Relaxed point defects in Ge2Te3 (P-31m)

Each is one defect in a periodic cell, named by the atoms that it adds and removes. Nearby atoms may have rearranged, and its site needn't be the most stable one. Unless it was free, the lattice is the bulk crystal's, which may come from another functional.

One Te vacancy (Ge24Te35), relaxed in r2SCAN+rVV10:
59
Lattice="-10.4035 -6.0065 0 10.4035 -6.0065 0 0 0 14.1599" pbc="T T T"
Ge 0.009 -8.037 0.035
Ge 0.009 -3.976 0.035
Ge -3.375 -10.038 0.083
Ge -3.375 -1.975 0.083
Ge -3.48 -6.006 1.213
Ge 3.451 -6.006 1.245
Ge -9.902 -6.006 1.568
Te -1.168 -9.947 1.866
Te 2.223 -8.177 1.887
Te -4.726 -8.142 1.892
Te -0.978 -6.006 1.863
Te 5.946 -6.006 1.933
Te -4.726 -3.871 1.892
Te 2.223 -3.836 1.887
Te -1.168 -2.066 1.866
Te -5.999 -6.006 5.124
Te 1.205 -9.867 5.172
Te -2.256 -8.152 5.152
Te 4.676 -8.153 5.164
Te 0.96 -6.006 5.173
Te 7.897 -6.006 5.173
Te -2.256 -3.861 5.152
Te 4.676 -3.859 5.164
Te 1.205 -2.146 5.172
Ge -3.516 -6.006 5.833
Ge 3.44 -6.006 5.871
Ge 10.372 -6.006 5.878
Ge 3.43 -10.012 7.044
Ge 3.43 -2.001 7.044
Ge -0.036 -8.001 7.066
Ge -0.036 -4.012 7.066
Ge 6.916 -3.994 7.063
Ge -3.487 -2.012 7.063
Ge -3.504 -6.006 8.249
Ge 3.445 -6.006 8.284
Ge 10.367 -6.006 8.29
Te -1.275 -9.86 8.973
Te -4.737 -8.153 8.959
Te 2.196 -8.157 8.958
Te -7.954 -6.006 8.962
Te -1.027 -6.006 8.958
Te 5.931 -6.006 8.97
Te -4.737 -3.86 8.959
Te 2.196 -3.855 8.958
Te -1.275 -2.153 8.973
Te 1.179 -9.877 12.234
Te -5.929 -6.006 12.175
Te 1.179 -2.136 12.234
Te -2.224 -8.169 12.288
Te 4.728 -8.114 12.264
Te 0.951 -6.006 12.284
Te 4.728 -3.899 12.264
Te -2.224 -3.844 12.288
Te 8.051 -6.006 12.396
Ge -3.462 -6.006 12.952
Ge 3.415 -6.006 12.995
Ge -10.305 -6.006 13.282
Ge 3.512 -9.899 13.934
Ge 3.512 -2.114 13.934
